Relaxed structures: NiGa on GaP(110)

The contact is strained to fit the semiconductor's face, in one or more orientations, and the learned potential PET-MAD chose the terminations. DFT then relaxed each cell, with the semiconductor's middle held.

A periodic cell with two interfaces (Ga85Ni32P45), relaxed in r2SCAN:
162
Lattice="0 5.45 0 -11.5612 0 0 -4.8457 2.6936 43.5831" pbc="T T T"
Ga -9.634 2.725 0
Ga -5.781 2.725 0
Ga -1.927 2.725 0
P -7.707 4.088 0
P -3.854 4.088 0
P 0 4.088 0
P -9.634 1.362 1.927
P -5.781 1.362 1.927
P -1.927 1.362 1.927
Ga -11.561 5.45 1.927
Ga -7.707 5.45 1.927
Ga -3.854 5.45 1.927
Ga -9.634 2.725 3.854
Ga -5.781 2.725 3.854
Ga -1.927 2.725 3.854
P -11.561 4.088 3.854
P -7.707 4.088 3.854
P -3.854 4.088 3.854
P -9.641 1.357 5.776
P -5.785 1.362 5.779
P -1.93 1.357 5.777
Ga -11.566 5.444 5.778
Ga -7.713 5.451 5.772
Ga -3.858 5.451 5.773
Ga -9.644 2.716 7.703
Ga -5.79 2.731 7.7
Ga -1.937 2.715 7.705
P -11.571 4.076 7.699
P -7.722 4.082 7.688
P -3.857 4.083 7.69
P -5.795 1.344 9.61
P -9.654 1.357 9.633
P -1.938 1.358 9.636
Ga -7.72 5.445 9.608
Ga -3.871 5.445 9.61
Ga -11.577 5.455 9.609
Ga -9.667 2.765 11.534
Ga -1.94 2.763 11.541
P -7.705 4.021 11.486
P -3.898 4.026 11.492
P -11.585 4.135 11.55
Ga -5.8 2.639 11.572
P -9.608 1.415 13.438
Ga -7.84 5.295 13.413
Ga -3.779 5.292 13.428
P -5.808 1.164 13.461
P -2.013 1.421 13.456
Ga -11.592 5.478 13.5
Ga -8.855 1.869 15.702
Ga -5.809 1.887 15.693
Ga -2.774 1.869 15.729
Ga -8.601 4.536 15.685
Ga -3.023 4.541 15.711
Ga -11.6 4.533 15.769
Ga -5.812 4.542 15.935
Ga -11.601 1.845 16.116
Ni -7.295 3.116 17.228
Ni -4.335 3.117 17.244
Ni -7.264 5.978 17.237
Ni -13.123 3.273 17.319
Ni -10.059 3.272 17.288
Ni -13.13 5.905 17.347
Ni -10.047 5.908 17.325
Ni -4.374 5.979 17.252
Ga -11.573 4.571 18.742
Ga -5.828 4.556 18.746
Ga -11.573 1.846 18.806
Ga -8.682 1.843 18.816
Ga -5.833 1.841 18.775
Ga -2.945 1.84 18.826
Ga -8.616 4.564 18.777
Ga -3.016 4.566 18.796
Ni -13.029 3.219 20.228
Ni -13.025 5.91 20.23
Ni -10.113 5.909 20.243
Ni -10.112 3.221 20.251
Ni -7.246 3.206 20.316
Ni -4.427 3.201 20.288
Ni -7.239 5.925 20.305
Ni -4.436 5.926 20.283
Ga -11.587 1.842 21.746
Ga -2.914 1.837 21.73
Ga -2.924 4.563 21.738
Ga -8.717 1.839 21.803
Ga -5.811 1.839 21.825
Ga -11.577 4.564 21.766
Ga -8.708 4.567 21.823
Ga -5.821 4.561 21.833
Ni -13.052 5.93 23.246
Ni -13.059 3.199 23.26
Ni -10.18 3.183 23.328
Ni -7.267 3.184 23.338
Ni -4.3 3.2 23.282
Ni -10.182 5.946 23.321
Ni -7.263 5.943 23.338
Ni -4.307 5.925 23.276
Ga -5.786 4.563 24.743
Ga -11.681 1.838 24.791
Ga -8.715 1.844 24.829
Ga -5.715 1.839 24.775
Ga -2.905 1.829 24.822
Ga -11.615 4.567 24.752
Ga -8.717 4.57 24.763
Ga -2.899 4.565 24.793
Ni -10.243 3.18 26.241
Ni -7.159 3.177 26.229
Ni -13.03 3.25 26.336
Ni -4.356 3.251 26.321
Ni -13 5.84 26.347
Ni -4.392 5.837 26.326
Ni -10.234 5.995 26.276
Ni -7.162 5.994 26.256
Ga -8.694 4.57 27.451
Ga -14.482 1.814 27.638
Ga -8.691 1.805 27.801
Ga -5.954 4.59 27.849
Ga -11.685 1.808 27.883
Ga -5.703 1.811 27.862
Ga -14.48 4.607 27.883
Ga -11.433 4.59 27.868
Ga -4.929 2.551 30.148
Ga -8.683 2.741 30.075
P -14.463 3.877 30.114
P -10.663 4.134 30.134
P -6.696 4.128 30.124
Ga -12.429 2.561 30.16
Ga -14.467 5.348 32.006
Ga -10.601 5.474 32.044
Ga -6.768 5.47 32.037
P -8.684 6.845 32.026
P -12.563 6.733 32.088
P -4.809 6.733 32.084
P -10.611 4.063 33.945
P -6.766 4.064 33.943
Ga -12.546 2.7 33.971
Ga -8.688 2.709 33.97
Ga -4.833 2.699 33.968
P -14.47 4.049 33.968
Ga -14.474 5.432 35.881
Ga -10.62 5.416 35.878
Ga -6.766 5.417 35.876
P -12.541 6.784 35.891
P -8.693 6.778 35.88
P -4.844 6.785 35.889
Ga -12.549 2.698 37.81
Ga -8.696 2.691 37.804
Ga -4.843 2.698 37.81
P -14.477 4.06 37.802
P -10.621 4.055 37.805
P -6.771 4.055 37.804
Ga -14.48 5.419 39.729
Ga -10.626 5.419 39.729
Ga -6.773 5.419 39.729
P -12.553 6.781 39.729
P -8.699 6.781 39.729
P -4.846 6.781 39.729
Ga -12.553 2.694 41.656
Ga -8.699 2.694 41.656
Ga -4.846 2.694 41.656
P -14.48 4.056 41.656
P -10.626 4.056 41.656
P -6.773 4.056 41.656

A periodic cell with two interfaces (Ga123Ni63P75), relaxed in r2SCAN:
261
Lattice="-7.7075 5.45 0 -3.8537 -10.9 0 -0.7978 -2.6277 41.4328" pbc="T T T"
Ga -5.781 -8.175 0
P -7.707 -6.813 0
P -3.854 -6.812 0
Ga -9.634 -2.725 0
Ga -5.781 -2.725 0
Ga -1.927 -2.725 0
P -7.707 -1.363 0
P -3.854 -1.363 0
Ga -5.781 2.725 0
P -7.707 4.088 0
Ga -3.854 -10.9 1.927
P -5.781 -9.538 1.927
Ga -7.707 -5.45 1.927
Ga -3.854 -5.45 1.927
P -9.634 -4.088 1.927
P -5.781 -4.088 1.927
P -1.927 -4.088 1.927
Ga -7.707 0 1.927
Ga -3.854 0 1.927
P -5.781 1.363 1.927
Ga -5.781 -8.175 3.854
P -7.707 -6.813 3.854
P -3.854 -6.812 3.854
Ga -9.634 -2.725 3.854
Ga -5.781 -2.725 3.854
Ga -1.927 -2.725 3.854
P -7.707 -1.363 3.854
P -3.854 -1.363 3.854
Ga -5.781 2.725 3.854
P -7.707 4.088 3.854
Ga -3.85 -10.901 5.788
P -5.782 -9.538 5.781
Ga -7.716 -5.462 5.79
Ga -3.848 -5.446 5.762
P -9.632 -4.087 5.798
P -5.785 -4.102 5.757
P -1.92 -4.087 5.774
Ga -7.708 -0.003 5.786
Ga -3.85 -0.002 5.776
P -5.782 1.358 5.785
Ga -5.79 -8.178 7.712
P -7.727 -6.819 7.73
P -3.854 -6.827 7.662
Ga -9.634 -2.727 7.738
Ga -5.787 -2.721 7.655
Ga -1.902 -2.729 7.702
P -7.706 -1.373 7.715
P -3.843 -1.383 7.685
Ga -5.788 2.709 7.721
P -7.696 4.099 7.729
Ga -3.86 -5.429 9.536
P -5.806 -4.134 9.521
P -5.78 -9.543 9.64
Ga -7.767 -5.424 9.644
P -1.886 -4.141 9.594
Ga -3.828 -0.028 9.613
P -5.768 1.304 9.634
Ga -3.83 -10.868 9.655
P -9.652 -4.027 9.727
Ga -7.678 -0.05 9.673
P -3.925 -6.728 11.445
Ga -5.823 -2.834 11.434
P -3.826 -1.507 11.45
Ga -5.823 -8.121 11.524
Ga -1.819 -2.771 11.484
P -7.768 -6.809 11.551
P -7.679 -1.396 11.642
Ga -5.752 2.633 11.557
P -7.635 4.095 11.557
Ga -9.716 -2.614 11.668
P -5.988 -9.3 13.548
Ga -3.901 -5.497 13.457
P -5.613 -3.953 13.494
Ga -3.276 -0.41 13.474
P -1.726 -3.637 13.684
Ga -8.071 -6.314 13.84
Ga -11.379 -5.945 13.764
P -5.591 1.71 13.809
P -10.097 -3.006 14.026
Ni -3.707 -2.723 13.973
Ga -7.067 -1.056 13.957
Ni -9.328 -0.286 14.122
Ni -7.521 1.27 14.75
Ni -4.265 -9.373 14.902
Ni -7.622 -8.6 14.984
Ni -1.592 -1.8 15.025
Ni -5.095 -0.166 15.036
Ni -6.186 -5.441 15.103
Ni -10.058 -7.453 15.167
Ni -9.536 -4.887 15.19
Ni -3.433 -6.856 15.326
Ni -5.85 -2.792 15.3
Ni -8.617 -2.287 15.452
Ga -5.538 -7.591 16.184
Ga -3.701 -2.168 16.294
Ga -2.784 0.465 16.318
Ga -8.195 -6.579 16.476
Ga -11.44 -5.856 16.492
Ga -4.318 -4.809 16.466
Ga -7.522 -4.025 16.547
Ga -9.252 -0.167 16.487
Ga -5.495 1.556 16.619
Ga -6.755 -1.171 16.69
Ga -8.179 2.474 16.704
Ga -10.531 -3.173 16.756
Ni -4.848 -9.606 17.823
Ni -7.272 -8.407 17.758
Ni -6.242 -5.726 17.816
Ni -1.917 -1.285 17.756
Ni -4.73 -0.482 17.828
Ni -2.46 -3.876 17.92
Ni -5.551 -3.099 17.888
Ni -10.04 -7.473 17.962
Ni -3.341 -6.493 17.995
Ni -9.425 -4.947 18.003
Ni -8.63 -2.253 18.043
Ni -7.305 0.73 18.066
Ga -5.376 -7.578 19.186
Ga -11.423 -5.848 19.247
Ga -2.807 0.504 19.225
Ga -8.172 -6.642 19.288
Ga -4.438 -4.8 19.29
Ga -7.442 -4.018 19.282
Ga -10.574 -3.129 19.338
Ga -3.657 -2.175 19.251
Ga -5.329 1.529 19.315
Ga -6.623 -1.274 19.359
Ga -9.204 -0.219 19.367
Ga -8.331 2.509 19.39
Ni -4.791 -9.581 20.645
Ni -5.537 -3.067 20.625
Ni -8.636 -2.31 20.598
Ni -7.257 -8.435 20.655
Ni -10.106 -7.532 20.678
Ni -3.437 -6.527 20.704
Ni -6.28 -5.763 20.662
Ni -9.468 -4.936 20.669
Ni -2.572 -3.834 20.742
Ni -1.829 -1.277 20.697
Ni -4.66 -0.447 20.659
Ni -7.233 0.783 20.757
Ga -11.392 -5.901 21.996
Ga -7.431 -4.01 21.998
Ga -10.548 -3.109 22.011
Ga -9.208 -0.163 22.043
Ga -6.64 -10.399 22.108
Ga -5.38 -7.578 22.052
Ga -8.209 -6.662 22.061
Ga -4.507 -4.793 22.109
Ga -6.513 -1.245 22.077
Ga -5.27 1.517 22.079
Ga -3.716 -2.143 22.165
Ga -8.409 2.48 22.197
Ni -8.557 -2.199 23.151
Ni -4.752 -9.644 23.347
Ni -9.47 -4.951 23.31
Ni -10.07 -7.581 23.411
Ni -3.389 -6.485 23.427
Ni -7.128 0.782 23.438
Ni -6.375 -5.745 23.496
Ni -7.242 -8.45 23.577
Ni -5.579 -3.134 23.563
Ni -2.796 -3.876 23.681
Ni -1.959 -1.251 23.67
Ni -4.513 -0.312 23.71
Ga -10.284 -3.046 24.649
Ga -5.263 -7.569 24.719
Ga -11.347 -5.925 24.662
Ga -7.635 -3.789 24.7
Ga -6.605 -1.216 24.743
Ga -9.135 -0.308 24.688
Ga -8.328 -6.676 24.903
Ga -5.286 1.597 24.946
Ga -8.539 2.391 24.921
Ga -4.611 -4.871 25.14
Ga -3.79 -2.219 25.098
Ga -6.509 -10.358 25.303
Ni -9.524 -4.813 25.95
Ni -4.343 -9.458 25.979
Ni -3.408 -6.915 26.089
Ni -10.525 -7.733 26.224
Ni -6.74 -5.344 26.163
Ni -7.191 0.67 26.181
Ni -6.857 -8.174 26.356
Ni -2.477 -4.454 26.379
Ni -6.036 -2.791 26.463
Ni -4.766 -0.369 26.466
Ni -4.977 -11.919 26.61
Ni -8.455 -1.497 26.7
Ni -8.594 -6.631 27.306
P -10.724 -5.862 27.461
Ga -8.062 -3.72 27.536
Ga -8.902 -8.996 27.577
Ni -4.613 -5.278 27.58
Ga -8.514 2.266 27.642
P -6.574 -0.958 27.656
Ga -4.718 -8.109 27.835
P -2.451 -6.125 27.827
Ga -4.046 -2.962 27.847
P -2.956 -0.917 27.803
P -6.495 -6.544 27.974
Ga -10.482 -5.278 29.791
Ga -6.594 -10.704 29.857
P -8.589 -9.475 29.877
P -4.66 -9.316 29.879
P -4.618 -4.069 29.923
P -8.479 -4.031 29.858
Ga -6.599 -0.004 29.882
P -8.448 1.496 29.895
Ga -6.597 -5.409 30.041
Ga -2.641 -5.33 30.047
P -10.448 -6.656 31.732
Ga -8.567 -8.059 31.764
Ga -4.649 -8.07 31.847
Ga -8.482 -2.661 31.787
Ga -4.618 -2.612 31.797
P -6.578 -1.31 31.814
P -2.709 -1.23 31.757
Ga -8.486 2.872 31.794
P -6.593 -6.771 31.903
P -2.694 -6.761 31.866
Ga -6.588 -10.796 33.709
P -4.649 -9.451 33.744
P -8.522 -9.435 33.697
Ga -10.43 -5.352 33.708
Ga -2.707 -5.343 33.749
P -8.502 -4.002 33.727
P -4.641 -3.992 33.722
Ga -6.584 0.096 33.72
P -8.498 1.479 33.71
Ga -6.577 -5.35 33.769
Ga -8.51 -8.086 35.643
P -10.43 -6.715 35.641
P -6.579 -1.265 35.649
P -2.727 -1.259 35.643
Ga -4.648 -8.078 35.66
P -6.578 -6.725 35.673
P -2.72 -6.715 35.661
Ga -8.503 -2.628 35.651
Ga -4.648 -2.627 35.651
Ga -8.504 2.826 35.65
Ga -6.578 -10.803 37.579
P -8.505 -9.44 37.579
P -4.652 -9.44 37.579
Ga -10.432 -5.353 37.579
Ga -6.578 -5.353 37.579
Ga -2.725 -5.353 37.579
P -8.505 -3.99 37.579
P -4.652 -3.99 37.579
Ga -6.578 0.097 37.579
P -8.505 1.46 37.579
Ga -8.505 -8.078 39.506
Ga -4.652 -8.078 39.506
P -10.432 -6.715 39.506
P -6.578 -6.715 39.506
P -2.725 -6.715 39.506
Ga -8.505 -2.628 39.506
Ga -4.652 -2.628 39.506
P -6.578 -1.265 39.506
P -2.725 -1.265 39.506
Ga -8.505 2.822 39.506

A periodic cell with two interfaces (Ga118Ni62P70), relaxed in r2SCAN:
250
Lattice="3.8537 5.45 0 -11.5612 10.9 0 -0.639 -1.3502 39.3043" pbc="T T T"
Ga -1.927 2.725 0
Ga 1.927 2.725 0
P -3.854 4.088 0
P 0 4.088 0
Ga -5.781 8.175 0
Ga -1.927 8.175 0
P -7.708 9.537 0
P -3.854 9.537 0
Ga -5.781 13.625 0
P -7.707 14.988 0
Ga 0 0 1.927
Ga -3.854 5.45 1.927
Ga 0 5.45 1.927
P -5.781 6.812 1.927
P -1.927 6.812 1.927
P 1.927 6.812 1.927
Ga -7.708 10.9 1.927
Ga -3.854 10.9 1.927
P -9.634 12.262 1.927
P -5.781 12.262 1.927
Ga -1.927 2.725 3.854
Ga 1.927 2.725 3.854
P -3.854 4.088 3.854
P 0 4.088 3.854
Ga -5.781 8.175 3.854
Ga -1.927 8.175 3.854
P -7.708 9.537 3.854
P -3.854 9.537 3.854
Ga -5.781 13.625 3.854
P -7.707 14.987 3.854
Ga 0.026 0.017 5.793
Ga -3.879 5.432 5.788
Ga -0.024 5.416 5.783
P -5.792 6.812 5.764
P -1.948 6.785 5.765
P 1.907 6.769 5.758
Ga -7.69 10.92 5.781
Ga -3.864 10.911 5.769
P -9.602 12.284 5.776
P -5.772 12.301 5.807
P -0.028 3.95 7.632
Ga -2.005 2.652 7.682
Ga 2.015 2.773 7.682
P -3.905 4.024 7.686
Ga -1.97 8.129 7.69
Ga -5.812 8.207 7.651
P -3.88 9.518 7.665
P -7.683 9.599 7.74
Ga -5.753 13.703 7.726
P -7.666 15.088 7.781
P -1.961 6.646 9.512
P -5.796 6.791 9.494
Ga -0.088 5.224 9.558
Ga -3.931 5.376 9.596
P 1.744 6.748 9.619
Ga -3.847 10.886 9.559
P -9.503 12.387 9.621
Ga 0.042 0.242 9.663
Ga -7.623 10.943 9.701
P -5.737 12.373 9.688
P -3.677 9.473 11.564
P -0.089 4.158 11.713
Ga -6.142 7.266 11.749
Ga -2.232 7.493 11.662
Ga -9.534 13.55 11.73
Ga -5.908 13.461 11.807
Ga -2.665 1.942 11.866
P -3.931 4.836 11.926
P -7.334 10.099 11.964
P -11.167 10.913 12.024
Ni -4.477 11.455 12.008
Ni 2.083 5.085 12.111
Ni -0.289 2.056 12.519
Ni -2.043 4.037 12.928
Ni -6.032 5.07 12.87
Ni -5.414 9.268 12.935
Ni -7.715 14.422 13.046
Ni -4.072 6.729 13.092
Ni -0.639 8.436 13.08
Ni -9.296 10.306 13.079
Ni -0.013 5.734 13.231
Ni -7.793 8.222 13.162
Ni -6.802 11.791 13.275
Ga -3.196 8.801 14.332
Ga -1.948 6.233 14.365
Ga -4.574 11.399 14.365
Ga 0.588 0.766 14.507
Ga 1.958 4.757 14.466
Ga -5.893 7.35 14.515
Ga -8.511 12.799 14.539
Ga -0.501 3.342 14.587
Ga -4.39 4.811 14.648
Ga 0.859 7.447 14.61
Ga -5.944 13.958 14.634
Ga -7.218 9.93 14.71
Ni -3.801 6.91 15.792
Ni -1.265 8.217 15.844
Ni -2.661 10.761 15.828
Ni -2.504 3.97 15.899
Ni 0.015 5.376 15.888
Ni -7.829 7.822 15.919
Ni -5.106 9.407 15.872
Ni -9.09 10.904 15.943
Ni -7.722 15.143 15.899
Ni 1.349 2.767 16.002
Ni -6.486 11.916 15.973
Ni -1.24 1.28 16.065
Ga -1.934 6.078 17.209
Ga -5.787 7.331 17.238
Ga -4.476 4.71 17.29
Ga 0.623 7.436 17.31
Ga -9.685 8.773 17.28
Ga -3.184 8.756 17.272
Ga -7.131 9.998 17.334
Ga -4.539 11.365 17.306
Ga -8.321 12.933 17.314
Ga -0.626 3.369 17.356
Ga 1.927 4.756 17.357
Ga -10.895 11.599 17.39
Ni -3.847 6.704 18.637
Ni -7.755 7.974 18.596
Ni -5.131 9.354 18.648
Ni -2.597 4 18.707
Ni -6.425 5.278 18.667
Ni -0.04 5.415 18.66
Ni -1.304 8.065 18.699
Ni -8.98 10.905 18.709
Ni -6.471 12.172 18.697
Ni -7.69 14.96 18.702
Ni -1.277 1.352 18.754
Ni 1.332 2.726 18.761
Ga -1.991 5.962 20.045
Ga -5.782 7.363 19.979
Ga -9.638 8.792 20.032
Ga -7.067 10.082 20.018
Ga -4.524 11.428 20.017
Ga -0.636 3.373 20.12
Ga -4.541 4.652 20.098
Ga 1.952 4.769 20.091
Ga 0.61 7.367 20.069
Ga -3.193 8.739 20.085
Ga -10.882 11.617 20.099
Ga -8.324 12.951 20.163
Ni -7.702 7.981 21.284
Ni -1.319 7.859 21.448
Ni -5.114 9.453 21.376
Ni -6.412 12.124 21.45
Ni -1.358 1.297 21.527
Ni -2.664 3.79 21.485
Ni 0.061 5.386 21.514
Ni -6.472 5.492 21.489
Ni -3.97 6.758 21.476
Ni -8.915 10.809 21.451
Ni -7.668 15.109 21.497
Ni 1.353 2.889 21.559
Ga -2.056 5.876 22.685
Ga -9.441 8.803 22.713
Ga -10.786 11.678 22.721
Ga -4.636 4.446 22.765
Ga -6.946 10.095 22.773
Ga -0.726 3.327 22.862
Ga -5.88 7.498 22.867
Ga -3.393 8.664 22.873
Ga -4.494 11.5 22.898
Ga 1.971 4.762 23.035
Ga 0.6 7.358 23.032
Ga -8.352 13.091 22.981
Ni -1.629 7.727 24.127
Ni -6.432 12.546 24.114
Ni -2.635 4.172 24.244
Ni 1.091 2.681 24.269
Ni -6.432 4.882 24.325
Ni -4.149 6.25 24.322
Ni -10.903 9.823 24.262
Ni -8.456 10.863 24.426
Ni -0.873 1.026 24.497
Ni -0.263 5.228 24.463
Ni -6.713 8.863 24.865
Ni -4.345 11.897 25.241
Ni -3.163 1.957 25.39
P -2.182 6.039 25.438
P -6.03 6.818 25.373
P -10.337 11.674 25.429
Ga -9.084 8.757 25.476
Ga -0.972 3.217 25.636
Ga -4.611 3.962 25.588
Ga -4.387 9.455 25.643
P -6.502 10.977 25.64
Ga -8.635 14.35 25.708
P 1.489 5.423 25.812
P -4.432 2.866 27.701
Ga -2.464 6.886 27.692
Ga -6.366 7.075 27.725
P -8.52 8.13 27.743
Ga -2.541 1.378 27.825
P -4.351 8.322 27.763
Ga -6.495 12.052 27.804
Ga -10.334 12.208 27.769
P -0.633 2.726 27.888
P -8.365 13.48 27.852
P -2.525 5.534 29.641
P -6.367 5.572 29.599
Ga -0.655 4.139 29.734
Ga -4.45 4.191 29.66
P 1.276 5.449 29.714
Ga -8.422 9.476 29.685
Ga -4.397 9.613 29.697
P -6.445 10.779 29.736
P -10.317 10.854 29.682
Ga -8.377 14.953 29.685
Ga -2.566 1.391 31.614
P -0.64 2.742 31.621
P -4.472 2.785 31.574
Ga -6.383 6.862 31.575
Ga -2.539 6.863 31.591
P -8.369 8.138 31.61
P -4.45 8.227 31.604
Ga -6.443 12.224 31.605
Ga -10.295 12.252 31.591
P -8.363 13.603 31.61
Ga -4.482 4.113 33.524
Ga -0.639 4.105 33.537
P -6.403 5.484 33.509
P -2.553 5.479 33.514
P 1.287 5.465 33.531
Ga -8.361 9.53 33.518
Ga -4.476 9.564 33.534
P -10.283 10.902 33.526
P -6.43 10.891 33.542
Ga -8.355 14.987 33.522
Ga -2.566 1.375 35.451
P -4.493 2.737 35.451
P -0.639 2.737 35.451
Ga -6.42 6.825 35.451
Ga -2.566 6.825 35.451
P -8.347 8.187 35.451
P -4.493 8.187 35.451
Ga -10.273 12.275 35.451
Ga -6.42 12.275 35.451
P -8.347 13.637 35.451
Ga -4.493 4.1 37.377
Ga -0.639 4.1 37.377
P -6.42 5.462 37.377
P -2.566 5.462 37.377
P 1.288 5.462 37.377
Ga -8.347 9.55 37.377
Ga -4.493 9.55 37.377
P -10.273 10.912 37.377
P -6.42 10.912 37.377
Ga -8.346 15 37.377
